Relaxed structures: F-43m ZnSe(110) on Ibam SiS2(010)

4 cells of ZnSe(110) on 3 of SiS2(010), with [1-10] along [101]; the film is strained by +4.4% and −1.7% in the plane and −1.4% along its normal. The learned potential PET-MAD placed the film on the substrate, for up to three pairs of terminations. DFT then relaxed up to 6 Å on each side of the interface, with the rest of the substrate held and the rest of the film rigid, and the same atoms of each slab alone.

The interface (48 S, 40 Se, 24 Si and 40 Zn atoms), relaxed in r2SCAN+rVV10:
152
Lattice="5.5245 5.5796 0 -11.0491 5.5796 0 0 0 50.4" pbc="T T F"
S -2.764 1.646 6.583
S -5.527 3.941 6.587
S -0.003 3.941 6.587
S -8.289 7.226 6.583
S -2.764 7.226 6.583
S -5.527 9.521 6.587
Si -4.146 2.792 7.736
Si -1.384 2.793 7.736
Si 1.379 2.792 7.736
Si -6.908 8.373 7.736
Si -4.146 8.371 7.736
Si -1.384 8.373 7.736
S -0.002 1.631 8.873
S -2.765 3.947 8.878
S 2.759 3.947 8.878
S -5.527 7.211 8.873
S -0.002 7.211 8.873
S -2.765 9.527 8.878
S -5.524 4.412 11.447
S 0 4.412 11.447
S -8.287 6.747 11.447
S -2.762 6.747 11.447
S 2.762 6.747 11.447
S -5.525 9.992 11.447
Si -9.668 5.58 12.575
Si -6.906 5.58 12.575
Si -4.143 5.58 12.575
Si -1.381 5.58 12.575
Si 1.381 5.58 12.575
Si 4.143 5.58 12.575
S 0 1.167 13.703
S -8.287 4.412 13.703
S -2.762 4.412 13.703
S 2.762 4.412 13.703
S -5.525 6.747 13.703
S 0 6.747 13.703
S -2.762 1.622 16.193
S -5.524 3.957 16.193
S 0 3.957 16.193
S -8.287 7.202 16.193
S -2.762 7.202 16.193
S -5.525 9.537 16.193
Si -4.143 2.79 17.322
Si -1.381 2.79 17.322
Si 1.381 2.79 17.322
Si -6.906 8.369 17.322
Si -4.143 8.369 17.322
Si -1.381 8.369 17.322
S 0 1.623 18.45
S -2.762 3.957 18.45
S 2.762 3.957 18.45
S -5.524 7.202 18.45
S 0 7.202 18.45
S -2.762 9.537 18.45
S -8.324 6.725 20.773
S -5.571 10.004 20.783
S -5.43 4.446 21.023
S 2.657 6.705 21.108
S -0.111 4.349 21.219
S -2.664 6.78 21.18
Si -9.695 5.556 21.923
Si -6.93 5.64 21.964
Si 4.13 5.481 22.056
Si -4.167 5.689 22.221
Si 1.379 5.45 22.268
Si -1.403 5.567 22.398
S 2.836 4.179 23.146
S -8.295 4.428 23.062
S -5.658 6.959 23.056
S 0.011 1.031 23.189
S -2.899 4.555 23.535
S 0.083 6.621 23.537
Se 0.47 3.588 25.863
Se -6.326 4.929 25.942
Se 3.214 6.451 25.883
Se -3.585 7.761 25.879
Zn 0.963 5.856 26.362
Zn -1.757 3.085 26.495
Zn -8.576 4.414 26.48
Zn -5.802 7.176 26.488
Zn 4.209 5.417 27.845
Zn 1.461 2.615 27.856
Se -9.925 5.753 27.94
Zn -2.671 6.818 27.918
Se -7.154 8.546 27.929
Zn -5.426 3.983 27.965
Se -3.016 4.387 28.036
Se -0.25 7.136 27.994
Se 0.472 3.635 29.903
Zn -8.899 4.704 29.936
Se -6.469 5.055 29.934
Se 3.227 6.427 29.904
Zn -6.133 7.497 29.932
Se -3.703 7.845 29.921
Zn -1.953 3.284 29.965
Zn 0.799 6.073 29.95
Zn 1.47 2.605 31.892
Zn -5.436 4 31.892
Se -3.009 4.355 31.892
Zn 4.232 5.395 31.892
Se -9.915 5.75 31.892
Zn -2.674 6.79 31.892
Se -0.247 7.145 31.892
Se -7.153 8.54 31.892
Zn -1.983 3.303 33.86
Se 0.443 3.658 33.859
Zn -8.889 4.697 33.86
Se -6.462 5.053 33.859
Zn 0.779 6.092 33.86
Se 3.206 6.448 33.859
Zn -6.127 7.487 33.86
Se -3.7 7.842 33.859
Zn 1.47 2.605 35.828
Zn -5.436 4 35.828
Se -3.009 4.355 35.827
Zn 4.232 5.395 35.828
Se -9.915 5.75 35.827
Zn -2.674 6.79 35.828
Se -0.247 7.145 35.827
Se -7.153 8.54 35.827
Zn -1.983 3.303 37.795
Se 0.443 3.658 37.794
Zn -8.889 4.697 37.795
Se -6.462 5.053 37.794
Zn 0.779 6.092 37.795
Se 3.206 6.448 37.794
Zn -6.127 7.487 37.795
Se -3.7 7.842 37.794
Zn 1.48 2.6 39.734
Zn -5.426 3.994 39.734
Zn 4.242 5.389 39.734
Zn -2.664 6.784 39.734
Se -2.998 4.343 39.774
Se -9.903 5.738 39.774
Se -0.235 7.133 39.774
Se -7.141 8.528 39.774
Se 0.442 3.658 41.711
Se -6.464 5.052 41.711
Se 3.204 6.447 41.711
Se -3.702 7.842 41.711
Zn -1.985 3.31 41.801
Zn -8.891 4.704 41.801
Zn 0.777 6.099 41.801
Zn -6.128 7.494 41.801
Zn 1.76 2.304 43.181
Zn -5.146 3.699 43.181
Zn 4.522 5.094 43.181
Zn -2.383 6.489 43.181
Se -2.936 4.274 43.821
Se -9.842 5.669 43.821
Se -0.174 7.064 43.821
Se -7.079 8.459 43.821

The strained slab of F-43m ZnSe(110) alone (40 Se and 40 Zn atoms), relaxed in r2SCAN+rVV10:
80
Lattice="5.5245 5.5796 0 -11.0491 5.5796 0 0 0 32" pbc="T T F"
Se 0.512 3.575 7.022
Se -6.394 4.969 7.023
Se 3.274 6.365 7.022
Se -3.631 7.759 7.022
Zn -1.696 2.999 7.661
Zn -8.602 4.394 7.662
Zn 1.067 5.788 7.662
Zn -5.839 7.183 7.663
Zn 1.464 2.611 9.042
Zn -5.441 4.005 9.042
Zn 4.226 5.399 9.041
Zn -2.679 6.795 9.042
Se -3.015 4.353 9.133
Se -9.921 5.749 9.133
Se -0.252 7.143 9.134
Se -7.158 8.537 9.134
Zn -1.976 3.295 11.109
Se 0.452 3.643 11.069
Zn -8.883 4.69 11.109
Se -6.454 5.039 11.07
Zn 0.786 6.084 11.109
Se 3.214 6.432 11.069
Zn -6.12 7.48 11.11
Se -3.691 7.828 11.07
Zn 1.464 2.605 13.05
Zn -5.442 4 13.05
Se -3.015 4.355 13.049
Zn 4.226 5.395 13.05
Se -9.921 5.75 13.049
Zn -2.679 6.79 13.05
Se -0.253 7.145 13.049
Se -7.159 8.54 13.049
Zn -1.989 3.303 15.017
Se 0.438 3.658 15.016
Zn -8.895 4.698 15.017
Se -6.468 5.053 15.016
Zn 0.773 6.092 15.017
Se 3.2 6.448 15.016
Zn -6.132 7.487 15.017
Se -3.706 7.843 15.016
Zn 1.464 2.605 16.985
Zn -5.442 4 16.985
Se -3.015 4.355 16.984
Zn 4.226 5.395 16.985
Se -9.921 5.75 16.984
Zn -2.679 6.79 16.985
Se -0.253 7.145 16.984
Se -7.159 8.54 16.984
Zn -1.989 3.303 18.952
Se 0.438 3.658 18.951
Zn -8.895 4.698 18.952
Se -6.468 5.053 18.951
Zn 0.773 6.092 18.952
Se 3.2 6.448 18.951
Zn -6.132 7.487 18.952
Se -3.706 7.843 18.951
Zn 1.474 2.6 20.891
Zn -5.432 3.995 20.891
Se -3.003 4.343 20.931
Zn 4.236 5.39 20.891
Se -9.909 5.738 20.931
Zn -2.669 6.784 20.891
Se -0.241 7.133 20.931
Se -7.147 8.528 20.931
Se 0.436 3.658 22.868
Se -6.47 5.053 22.868
Se 3.198 6.447 22.868
Se -3.707 7.842 22.868
Zn -1.991 3.31 22.959
Zn -8.896 4.705 22.959
Zn 0.772 6.099 22.959
Zn -6.134 7.494 22.959
Zn 1.754 2.304 24.338
Zn -5.151 3.699 24.338
Zn 4.516 5.094 24.338
Zn -2.389 6.489 24.338
Se -2.942 4.274 24.978
Se -9.847 5.669 24.978
Se -0.18 7.064 24.978
Se -7.085 8.459 24.978
